Relaxed surfaces of TbScCl6 (R-3)

Miller indices refer to the conventional cell with roughly a = 6.4 Å, c = 17.8 Å. A slab's termination, or an adsorbate's site, needn't be the most stable one. Unless it was free, the lattice is the bulk crystal's, which may come from another functional.

A (01-12) slab with CO added as an adsorbate (CCl12OSc2Tb2), relaxed in r2SCAN+rVV10 with the first 9 atoms held:
18
Lattice="6.3365 0 0 0 6.9327 0 0 0 24.8817" pbc="T T F"
Cl 0.956 0.936 6.233
Cl 4.978 3.381 7.968
Cl 4.081 6.659 8.056
Tb 0.017 1.112 8.472
Sc 3.261 4.646 9.194
Cl 2.035 2.537 9.533
Cl 1.1 5.798 9.509
Cl 5.237 1.417 11.081
Cl 4.268 4.902 11.301
Cl 2.013 0.509 12.746
Cl 1.032 3.823 12.797
Sc 6.218 1.679 13.245
Tb 3.071 5.224 13.814
Cl 5.342 6.559 14.307
Cl 4.362 2.923 14.367
C 0.881 1.913 15.498
Cl 2.104 5.473 16.062
O 1.292 2.019 16.534

A (01-12) slab with CO added as an adsorbate (CCl12OSc2Tb2), relaxed in r2SCAN+rVV10 with the first 9 atoms held:
18
Lattice="6.3365 0 0 0 6.9327 0 0 0 24.8817" pbc="T T F"
Cl 0.956 0.936 6.233
Cl 4.978 3.381 7.968
Cl 4.081 6.659 8.056
Tb 0.017 1.112 8.472
Sc 3.261 4.646 9.194
Cl 2.035 2.537 9.533
Cl 1.1 5.798 9.509
Cl 5.237 1.417 11.081
Cl 4.268 4.902 11.301
Cl 1.996 0.5 12.742
Cl 1.027 3.813 12.78
Sc 6.208 1.679 13.234
Tb 3.058 5.217 13.815
Cl 4.364 2.922 14.345
Cl 5.329 6.567 14.296
O 0.907 1.922 15.441
Cl 2.115 5.432 16.076
C 1.463 1.952 16.429
